Relaxed structures from a DFT study of AlCpCl adsorbed on Al/Ir-terminated IrAl(110)

They can include metastable forms and reference structures, such as a clean host or a free molecule. Learned potentials proposed many of the starting structures, and made any amorphous part.

A slab (Al33C5ClH5Ir32), relaxed in rev-vdW-DF2 with the first 32 atoms held:
76
Lattice="10.4141 0 0 -3.4714 9.8185 0 0 0 22.5" pbc="T T F"
Ir 0.868 1.227 6
Al 3.471 1.227 6
Ir 6.075 1.227 6
Al 8.678 1.227 6
Al 0 3.682 6
Ir 2.603 3.682 6
Al 5.207 3.682 6
Ir 7.81 3.682 6
Ir -0.868 6.136 6
Al 1.736 6.136 6
Ir 4.339 6.136 6
Al 6.943 6.136 6
Al -1.736 8.591 6
Ir 0.868 8.591 6
Al 3.471 8.591 6
Ir 6.075 8.591 6
Al 0 0 8.126
Ir 2.603 0 8.126
Al 5.207 0 8.126
Ir 7.81 0 8.126
Ir -0.868 2.455 8.126
Al 1.736 2.455 8.126
Ir 4.339 2.455 8.126
Al 6.943 2.455 8.126
Al -1.736 4.909 8.126
Ir 0.868 4.909 8.126
Al 3.471 4.909 8.126
Ir 6.075 4.909 8.126
Ir -2.603 7.364 8.126
Al 0 7.364 8.126
Ir 2.603 7.364 8.126
Al 5.207 7.364 8.126
Ir 0.876 1.22 10.202
Ir 6.104 1.213 10.231
Ir 2.613 3.677 10.202
Al 5.216 3.688 10.243
Ir 7.815 3.679 10.197
Ir -0.864 6.134 10.197
Ir 4.305 6.15 10.222
Al -1.739 8.581 10.243
Ir 0.891 8.569 10.231
Ir 6.051 8.619 10.222
Al 3.47 1.229 10.296
Al 8.692 1.238 10.301
Al 0.002 3.68 10.255
Al 1.73 6.12 10.302
Al 6.947 6.133 10.275
Al 3.477 8.588 10.292
Ir -0.848 2.502 12.288
Ir 4.35 2.465 12.327
Ir 0.83 4.875 12.288
Ir 6.053 4.881 12.269
Ir -2.585 7.393 12.269
Ir -0.873 9.806 12.327
Al 5.284 7.31 12.389
Ir 2.646 7.378 12.424
Al 1.747 9.811 12.411
Ir 4.341 9.775 12.423
Al 0.033 0.047 12.495
Al 1.73 2.459 12.507
Al 6.951 2.463 12.476
Al 3.438 4.863 12.496
Al 8.651 4.929 12.536
Al -0.006 7.353 12.476
Al 3.806 0.991 14.298
C 4.392 8.862 14.45
C 6.993 0.199 14.481
C 3.526 7.635 14.45
C 2.145 8.068 14.482
C 2.083 9.573 14.691
H 3.866 6.722 14.945
H 5.366 8.846 14.944
H 7.329 1.125 14.954
H 1.385 7.443 14.955
H 1.82 9.76 15.755
Cl 3.054 1.534 16.221

A slab (Al33C5ClH5Ir32), relaxed in rev-vdW-DF2 with the first 32 atoms held:
76
Lattice="10.4141 0 0 -3.4714 9.8185 0 0 0 22.5" pbc="T T F"
Ir 0.868 1.227 6
Al 3.471 1.227 6
Ir 6.075 1.227 6
Al 8.678 1.227 6
Al 0 3.682 6
Ir 2.603 3.682 6
Al 5.207 3.682 6
Ir 7.81 3.682 6
Ir -0.868 6.136 6
Al 1.736 6.136 6
Ir 4.339 6.136 6
Al 6.943 6.136 6
Al -1.736 8.591 6
Ir 0.868 8.591 6
Al 3.471 8.591 6
Ir 6.075 8.591 6
Al 0 0 8.126
Ir 2.603 0 8.126
Al 5.207 0 8.126
Ir 7.81 0 8.126
Ir -0.868 2.455 8.126
Al 1.736 2.455 8.126
Ir 4.339 2.455 8.126
Al 6.943 2.455 8.126
Al -1.736 4.909 8.126
Ir 0.868 4.909 8.126
Al 3.471 4.909 8.126
Ir 6.075 4.909 8.126
Ir -2.603 7.364 8.126
Al 0 7.364 8.126
Ir 2.603 7.364 8.126
Al 5.207 7.364 8.126
Ir 0.831 1.248 10.221
Ir 6.076 1.228 10.202
Ir 2.607 3.68 10.196
Ir 7.82 3.67 10.221
Ir -0.873 6.15 10.207
Ir 4.361 6.118 10.202
Ir 0.86 8.595 10.197
Ir 6.093 8.582 10.211
Al 3.466 1.224 10.272
Al 8.668 1.222 10.294
Al 0.008 3.691 10.288
Al 5.2 3.66 10.261
Al 1.751 6.15 10.253
Al 6.952 6.14 10.294
Al -1.732 8.604 10.278
Al 3.463 8.58 10.261
Ir 2.596 0.006 12.281
Ir 4.348 2.445 12.282
Ir 6.094 4.894 12.322
Ir 0.934 4.956 12.259
Ir 2.588 7.359 12.278
Ir 4.303 9.792 12.266
Ir -0.851 2.439 12.382
Al -1.666 4.898 12.393
Ir 7.809 7.334 12.376
Al 1.77 2.472 12.459
Al 5.153 7.369 12.461
Al 1.716 9.8 12.528
Al 6.937 9.767 12.488
Al 6.93 2.459 12.576
Al 3.518 4.927 12.565
Al -0.006 7.386 12.554
Al 6.974 6.007 14.335
C 9.354 2.588 14.66
H -0.244 1.886 14.864
C -0.872 3.982 14.998
H 0.086 4.502 14.96
H 7.579 1.255 15.114
C 7.994 2.263 15.108
C 7.41 3.392 15.646
C 8.353 4.488 15.555
H 6.402 3.464 16.051
Cl 5.948 6.764 16.061
H 8.333 5.391 16.175
